Relaxed structures from a DFT study of SiMe3F adsorbed on bare CoSi2(111), ending in a Si-Co-Si trilayer

They can include metastable forms and reference structures, such as a clean host or a free molecule. Learned potentials proposed many of the starting structures, and made any amorphous part.

A slab (C3Co27FH9Si55), relaxed in r2SCAN+rVV10 with the first 27 atoms held:
95
Lattice="11.2586 0 0 -5.6293 9.7502 0 0 0 29" pbc="T T F"
Si 0 0 5
Si 3.753 0 5
Si 7.506 0 5
Si -1.876 3.25 5
Si 1.876 3.25 5
Si 5.629 3.25 5
Si -3.753 6.5 5
Si 0 6.5 5
Si 3.753 6.5 5
Co 0 2.167 5.766
Co 3.753 2.167 5.766
Co 7.506 2.167 5.766
Co -1.876 5.417 5.766
Co 1.876 5.417 5.766
Co 5.629 5.417 5.766
Co -3.753 8.667 5.766
Co 0 8.667 5.766
Co 3.753 8.667 5.766
Si 1.876 1.083 6.532
Si 5.629 1.083 6.532
Si 9.382 1.083 6.532
Si 0 4.333 6.532
Si 3.753 4.333 6.532
Si 7.506 4.333 6.532
Si -1.876 7.583 6.532
Si 1.876 7.583 6.532
Si 5.629 7.583 6.532
Si 0.005 2.158 8.042
Si 3.758 2.162 8.041
Si 7.511 2.162 8.041
Si -1.875 5.413 8.044
Si 1.886 5.413 8.044
Si 5.635 5.415 8.04
Si -3.752 8.664 8.04
Si 0.005 8.666 8.043
Si 3.763 8.664 8.04
Co 1.881 1.078 8.844
Co 5.634 1.081 8.846
Co 9.388 1.078 8.844
Co 0.005 4.327 8.841
Co 3.761 4.33 8.844
Co 7.508 4.33 8.844
Co -1.876 7.582 8.841
Co 1.886 7.583 8.842
Co 5.634 7.58 8.846
Si -1.874 3.245 9.629
Si 1.883 3.245 9.629
Si 5.634 3.246 9.641
Si -3.75 6.496 9.639
Si 0.005 6.498 9.609
Si 3.76 6.496 9.639
Si -5.625 9.746 9.643
Si -1.872 9.748 9.637
Si 1.882 9.749 9.638
Si 1.886 1.073 11.139
Si 5.64 1.078 11.14
Si 9.394 1.074 11.139
Si 0.01 4.323 11.141
Si 3.767 4.326 11.139
Si 7.512 4.326 11.138
Si -1.872 7.58 11.136
Si 1.893 7.58 11.137
Si 5.64 7.577 11.142
Co -1.868 3.242 11.922
Co 1.886 3.242 11.922
Co 5.638 3.244 11.94
Co -3.744 6.494 11.936
Co 0.009 6.497 11.893
Co 3.762 6.494 11.937
Co -5.62 9.744 11.941
Co -1.87 9.744 11.934
Co 1.888 9.745 11.935
Si 0.006 2.165 12.59
Si 3.758 2.163 12.59
Si 7.512 2.163 12.591
Si -1.867 5.41 12.569
Si 1.879 5.41 12.569
Si 5.635 5.412 12.597
Si -3.747 8.662 12.598
Si 0.006 8.663 12.57
Si 3.759 8.662 12.599
H -1.523 7.533 15.115
H 1.546 7.548 15.127
F 0.024 4.859 15.31
C -1.531 7.057 16.099
C 1.55 7.072 16.111
H -2.423 6.429 16.158
H 2.448 6.453 16.178
Si 0.013 6.066 16.387
H -1.63 7.849 16.846
H 1.636 7.865 16.859
C 0.01 5.269 18.065
H -0.871 4.636 18.196
H 0.895 4.645 18.205
H 0.002 6.019 18.858

A slab (C3Co27FH9Si55), relaxed in r2SCAN+rVV10 with the first 27 atoms held:
95
Lattice="11.2586 0 0 -5.6293 9.7502 0 0 0 29" pbc="T T F"
Si 0 0 5
Si 3.753 0 5
Si 7.506 0 5
Si -1.876 3.25 5
Si 1.876 3.25 5
Si 5.629 3.25 5
Si -3.753 6.5 5
Si 0 6.5 5
Si 3.753 6.5 5
Co 0 2.167 5.766
Co 3.753 2.167 5.766
Co 7.506 2.167 5.766
Co -1.876 5.417 5.766
Co 1.876 5.417 5.766
Co 5.629 5.417 5.766
Co -3.753 8.667 5.766
Co 0 8.667 5.766
Co 3.753 8.667 5.766
Si 1.876 1.083 6.532
Si 5.629 1.083 6.532
Si 9.382 1.083 6.532
Si 0 4.333 6.532
Si 3.753 4.333 6.532
Si 7.506 4.333 6.532
Si -1.876 7.583 6.532
Si 1.876 7.583 6.532
Si 5.629 7.583 6.532
Si 0.001 2.161 8.039
Si 3.757 2.165 8.042
Si 7.514 2.163 8.04
Si -1.873 5.408 8.043
Si 1.882 5.411 8.042
Si 5.634 5.413 8.041
Si -3.753 8.664 8.043
Si 0.008 8.665 8.045
Si 3.76 8.666 8.04
Co 1.877 1.082 8.842
Co 5.637 1.083 8.843
Co 9.387 1.08 8.847
Co 0.004 4.325 8.843
Co 3.758 4.33 8.847
Co 7.51 4.327 8.845
Co -1.874 7.579 8.841
Co 1.886 7.581 8.843
Co 5.632 7.58 8.845
Si -1.873 3.245 9.642
Si 1.881 3.247 9.639
Si 5.633 3.248 9.642
Si 0.006 6.495 9.616
Si 3.759 6.496 9.642
Si 7.507 6.495 9.63
Si -5.626 9.746 9.641
Si -1.873 9.749 9.616
Si 1.882 9.748 9.639
Si 1.88 1.079 11.136
Si 5.642 1.082 11.137
Si 9.392 1.077 11.142
Si 0.009 4.32 11.138
Si 3.763 4.327 11.143
Si 7.514 4.323 11.14
Si -1.871 7.574 11.14
Si 1.892 7.577 11.138
Si 5.635 7.577 11.14
Co -1.869 3.244 11.94
Co 1.883 3.243 11.937
Co 5.638 3.243 11.941
Co -3.747 6.492 11.924
Co 0.009 6.49 11.903
Co 3.76 6.495 11.941
Co -5.622 9.744 11.939
Co -1.871 9.747 11.903
Co 1.885 9.745 11.937
Si 0 8.66 12.549
Si 0.005 2.162 12.598
Si 3.757 2.16 12.585
Si 7.51 2.162 12.599
Si -1.871 5.416 12.583
Si 1.879 5.412 12.584
Si 5.634 5.412 12.593
Si -3.744 8.661 12.582
Si 3.758 8.663 12.599
H 5.563 0.636 15.236
F -1.655 7.725 15.254
H 1.44 7.722 15.26
C 5.075 0.381 16.18
H 4.084 0.843 16.177
H 0.854 6.363 16.223
C 0.965 7.449 16.206
Si -0.678 8.292 16.411
H 5.655 0.838 16.985
H 1.649 7.728 17.011
C -1.482 7.855 18.028
H -1.603 6.774 18.126
H -2.47 8.312 18.111
H -0.882 8.201 18.874

A slab (C3Co27FH9Si55), relaxed in rev-vdW-DF2 with the first 27 atoms held:
95
Lattice="11.3464 0 0 -5.6732 9.8263 0 0 0 29.2262" pbc="T T F"
Si 0 0 5.039
Si 3.782 0 5.039
Si 7.564 0 5.039
Si -1.891 3.275 5.039
Si 1.891 3.275 5.039
Si 5.673 3.275 5.039
Si -3.782 6.551 5.039
Si 0 6.551 5.039
Si 3.782 6.551 5.039
Co 0 2.184 5.811
Co 3.782 2.184 5.811
Co 7.565 2.184 5.811
Co -1.891 5.459 5.811
Co 1.891 5.459 5.811
Co 5.673 5.459 5.811
Co -3.782 8.735 5.811
Co 0 8.735 5.811
Co 3.782 8.735 5.811
Si 1.891 1.091 6.583
Si 5.673 1.091 6.583
Si 9.455 1.091 6.583
Si 0 4.367 6.583
Si 3.782 4.367 6.583
Si 7.564 4.367 6.583
Si -1.891 7.642 6.583
Si 1.891 7.642 6.583
Si 5.673 7.642 6.583
Si 0.004 2.178 8.102
Si 3.786 2.181 8.102
Si 7.569 2.181 8.102
Si -1.89 5.456 8.105
Si 1.898 5.456 8.105
Si 5.678 5.458 8.101
Si -3.782 8.733 8.101
Si 0.004 8.734 8.104
Si 3.791 8.733 8.101
Co 1.895 1.088 8.916
Co 5.678 1.091 8.918
Co 9.461 1.089 8.916
Co 0.004 4.362 8.913
Co 3.789 4.365 8.917
Co 7.567 4.365 8.917
Co -1.892 7.643 8.914
Co 1.9 7.643 8.914
Co 5.678 7.64 8.919
Si 3.786 -0.001 9.726
Si 7.57 -0.001 9.726
Si -1.888 3.272 9.723
Si 1.897 3.272 9.721
Si 5.678 3.273 9.731
Si -3.779 6.548 9.73
Si 0.004 6.55 9.704
Si 3.788 6.548 9.729
Si -5.669 9.823 9.732
Si 1.899 1.085 11.232
Si 5.683 1.089 11.233
Si 9.466 1.086 11.232
Si 0.009 4.36 11.232
Si 3.795 4.362 11.232
Si 7.572 4.362 11.233
Si -1.887 7.64 11.229
Si 1.906 7.641 11.229
Si 5.683 7.638 11.236
Co -1.883 3.27 12.034
Co 1.9 3.269 12.031
Co 5.682 3.272 12.046
Co -3.773 6.547 12.045
Co 0.009 6.55 12.005
Co 3.79 6.547 12.044
Co -5.665 9.823 12.047
Co -1.885 9.823 12.039
Co 1.902 9.823 12.039
Si 0.005 2.186 12.733
Si 3.787 2.182 12.73
Si 7.57 2.182 12.731
Si -1.881 5.454 12.716
Si 1.891 5.453 12.713
Si 5.678 5.456 12.736
Si -3.777 8.732 12.736
Si 0.005 8.734 12.709
Si 3.787 8.732 12.735
H 1.599 7.693 15.216
H -1.496 7.65 15.273
F 0.087 4.991 15.535
C 1.627 7.257 16.227
H 2.537 6.642 16.304
C -1.471 7.223 16.289
H -2.364 6.592 16.412
Si 0.095 6.248 16.579
H 1.719 8.087 16.945
H -1.547 8.059 17.002
C 0.14 5.509 18.294
H 1.039 4.891 18.434
H -0.74 4.873 18.474
H 0.15 6.297 19.061

A slab (C3Co27FH9Si55), relaxed in vdW-DF2 with the first 27 atoms held:
95
Lattice="11.6053 0 0 -5.8027 10.0505 0 0 0 29.8932" pbc="T T F"
Si 0 0 5.154
Si 3.869 0 5.154
Si 7.737 0 5.154
Si -1.934 3.35 5.154
Si 1.934 3.35 5.154
Si 5.802 3.35 5.154
Si -3.869 6.7 5.154
Si 0 6.7 5.154
Si 3.869 6.7 5.154
Co 0 2.234 5.944
Co 3.869 2.234 5.944
Co 7.737 2.234 5.944
Co -1.934 5.584 5.944
Co 1.934 5.584 5.944
Co 5.802 5.584 5.944
Co -3.869 8.934 5.944
Co 0 8.934 5.944
Co 3.869 8.934 5.944
Si 1.934 1.116 6.733
Si 5.802 1.116 6.733
Si 9.671 1.116 6.733
Si 0 4.466 6.733
Si 3.869 4.466 6.733
Si 7.737 4.466 6.733
Si -1.934 7.817 6.733
Si 1.934 7.817 6.733
Si 5.802 7.817 6.733
Si 0.005 2.227 8.281
Si 3.873 2.23 8.281
Si 7.742 2.23 8.281
Si -1.931 5.58 8.284
Si 1.941 5.581 8.283
Si 5.807 5.582 8.28
Si -3.868 8.932 8.279
Si 0.005 8.932 8.283
Si 3.878 8.931 8.279
Co 1.938 1.113 9.125
Co 5.808 1.115 9.127
Co 9.677 1.112 9.125
Co 0.005 4.461 9.122
Co 3.875 4.464 9.126
Co 7.739 4.464 9.125
Co -1.934 7.817 9.121
Co 1.944 7.817 9.122
Co 5.807 7.814 9.129
Si 0.004 6.698 9.944
Si -1.931 3.346 9.963
Si 1.94 3.346 9.965
Si 5.807 3.348 9.973
Si -3.865 6.697 9.97
Si 3.874 6.697 9.972
Si -5.798 10.047 9.974
Si -1.931 10.049 9.969
Si 1.94 10.049 9.969
Si 1.943 1.109 11.5
Si 5.813 1.111 11.503
Si 9.684 1.108 11.5
Si 0.011 4.458 11.502
Si 3.881 4.461 11.502
Si 7.745 4.461 11.5
Si -1.928 7.814 11.497
Si 1.95 7.814 11.498
Si 5.813 7.811 11.504
Co -1.926 3.341 12.317
Co 1.944 3.342 12.32
Co 5.811 3.345 12.331
Co -3.86 6.695 12.329
Co 0.009 6.699 12.29
Co 3.878 6.696 12.331
Co -5.794 10.046 12.333
Co -1.928 10.046 12.325
Co 1.946 10.046 12.326
Si -1.926 5.575 13.037
Si 1.933 5.577 13.042
Si 0.005 8.934 13.036
Si 0.004 2.237 13.06
Si 3.873 2.231 13.056
Si 7.741 2.232 13.056
Si 5.807 5.579 13.061
Si -3.863 8.931 13.061
Si 3.872 8.931 13.062
H -1.594 7.844 15.709
H 1.514 7.796 15.776
F -0.074 5.112 15.909
H -2.533 6.747 16.729
C -1.631 7.364 16.691
C 1.489 7.329 16.764
H 2.375 6.696 16.859
Si -0.089 6.336 17.014
H -1.733 8.153 17.442
H 1.567 8.127 17.51
C -0.142 5.522 18.708
H -1.037 4.905 18.819
H 0.729 4.882 18.866
H -0.154 6.274 19.503
